Relaxed structures from a DFT study of the reaction Si2H6(g) → SiH3* + SiH3* (dissociative adsorption; SiH3 goes to the Si atom and SiH3 to the Ga atom) at the two atoms of one dimer (bare Si and bare Ga) on otherwise H-covered Si(001)-2×1

They can include metastable forms and reference structures, such as a clean host or a free molecule. Learned potentials proposed many of the starting structures, and made any amorphous part.

A slab (GaH52Si113, net moment 1 μB), relaxed in r2SCAN+rVV10 with the first 64 atoms held:
166
Lattice="15.3748 0 0 0 15.3748 0 0 0 27.5" pbc="T T F"
H 1.922 0.789 6
H 5.766 0.789 6
H 9.609 0.789 6
H 13.453 0.789 6
H 1.922 3.055 6
H 5.766 3.055 6
H 9.609 3.055 6
H 13.453 3.055 6
H 1.922 4.633 6
H 5.766 4.633 6
H 9.609 4.633 6
H 13.453 4.633 6
H 1.922 6.899 6
H 5.766 6.899 6
H 9.609 6.899 6
H 13.453 6.899 6
H 1.922 8.476 6
H 5.766 8.476 6
H 9.609 8.476 6
H 13.453 8.476 6
H 1.922 10.742 6
H 5.766 10.742 6
H 9.609 10.742 6
H 13.453 10.742 6
H 1.922 12.32 6
H 5.766 12.32 6
H 9.609 12.32 6
H 13.453 12.32 6
H 1.922 14.586 6
H 5.766 14.586 6
H 9.609 14.586 6
H 13.453 14.586 6
Si 1.922 1.922 6.968
Si 5.766 1.922 6.968
Si 9.609 1.922 6.968
Si 13.453 1.922 6.968
Si 1.922 5.766 6.968
Si 5.766 5.766 6.968
Si 9.609 5.766 6.968
Si 13.453 5.766 6.968
Si 1.922 9.609 6.968
Si 5.766 9.609 6.968
Si 9.609 9.609 6.968
Si 13.453 9.609 6.968
Si 1.922 13.453 6.968
Si 5.766 13.453 6.968
Si 9.609 13.453 6.968
Si 13.453 13.453 6.968
Si 0 1.922 8.327
Si 3.844 1.922 8.327
Si 7.687 1.922 8.327
Si 11.531 1.922 8.327
Si 0 5.766 8.327
Si 3.844 5.766 8.327
Si 7.687 5.766 8.327
Si 11.531 5.766 8.327
Si 0 9.609 8.327
Si 3.844 9.609 8.327
Si 7.687 9.609 8.327
Si 11.531 9.609 8.327
Si 0 13.453 8.327
Si 3.844 13.453 8.327
Si 7.687 13.453 8.327
Si 11.531 13.453 8.327
Si 3.874 -0.001 9.682
Si 7.651 0 9.68
Si 11.565 -0.001 9.681
Si 15.342 0 9.683
Si 3.875 3.842 9.68
Si 7.657 3.845 9.685
Si 11.562 3.845 9.686
Si 15.346 3.841 9.678
Si 3.878 7.687 9.684
Si 7.664 7.687 9.695
Si 11.559 7.687 9.692
Si 15.337 7.687 9.688
Si 3.876 11.532 9.681
Si 7.656 11.53 9.684
Si 11.562 11.53 9.686
Si 15.347 11.534 9.678
Si 9.606 -0.001 10.947
Si 1.921 0 10.957
Si 1.922 3.842 10.956
Si 9.608 3.853 10.969
Si 1.922 7.687 10.956
Si 9.614 7.687 10.99
Si 1.923 11.532 10.956
Si 9.606 11.524 10.966
Si 13.454 0.001 11.123
Si 5.762 3.84 11.118
Si 13.46 3.836 11.114
Si 5.767 7.687 11.127
Si 13.446 7.687 11.136
Si 5.762 11.534 11.119
Si 13.462 11.539 11.112
Si 5.762 15.373 11.121
Si 1.92 1.922 12.273
Si 9.608 1.917 12.263
Si 1.923 5.765 12.271
Si 9.62 5.766 12.319
Si 1.924 9.61 12.271
Si 9.621 9.611 12.313
Si 1.921 13.453 12.273
Si 9.604 13.456 12.265
Si 5.76 1.919 12.519
Si 13.452 1.921 12.526
Si 13.461 5.744 12.52
Si 5.758 5.757 12.519
Si 5.759 9.618 12.52
Si 13.464 9.63 12.515
Si 5.763 13.453 12.523
Si 13.454 13.455 12.522
Si 7.792 1.913 13.749
Si 0.108 1.921 13.767
Si 3.734 1.921 13.765
Si 11.417 1.903 13.76
Si 11.467 5.683 13.797
Si 0.112 5.761 13.762
Si 3.733 5.764 13.764
Si 7.764 5.763 13.787
Si 0.112 9.614 13.761
Si 3.734 9.611 13.765
Si 7.768 9.609 13.785
Si 11.469 9.691 13.786
Si 0.108 13.454 13.766
Si 3.734 13.453 13.765
Si 7.794 13.453 13.762
Si 11.419 13.474 13.752
Ga 10.742 7.69 14.823
Si 0.718 0 14.986
Si 3.126 0 14.985
Si 8.4 0 14.98
Si 10.807 -0.001 14.981
Si 0.72 3.843 14.986
Si 3.128 3.843 14.985
Si 8.386 3.825 14.981
Si 10.796 3.792 14.998
Si 0.714 7.688 14.977
Si 3.124 7.688 14.981
Si 8.312 7.686 15.001
Si 0.72 11.532 14.985
Si 3.127 11.532 14.985
Si 8.401 11.538 14.99
Si 10.81 11.583 14.987
H 0.183 -0.001 16.38
H 3.661 0 16.379
H 7.861 0.005 16.373
H 0.184 3.845 16.38
H 3.665 3.843 16.379
H 7.836 3.783 16.368
H 11.326 3.78 16.396
H 0.179 7.688 16.372
H 3.654 7.688 16.378
H 0.184 11.531 16.379
H 3.662 11.532 16.379
H 7.874 11.555 16.388
H 11.349 11.607 16.38
H 11.347 15.371 16.373
H 11.464 7.624 16.625
H 10.213 9.498 17.516
H 9.207 5.428 17.699
Si 10.761 8.169 17.87
H 7.8 7.228 18.532
Si 9.152 6.621 18.576
H 11.886 8.336 18.827
H 9.462 6.214 19.971
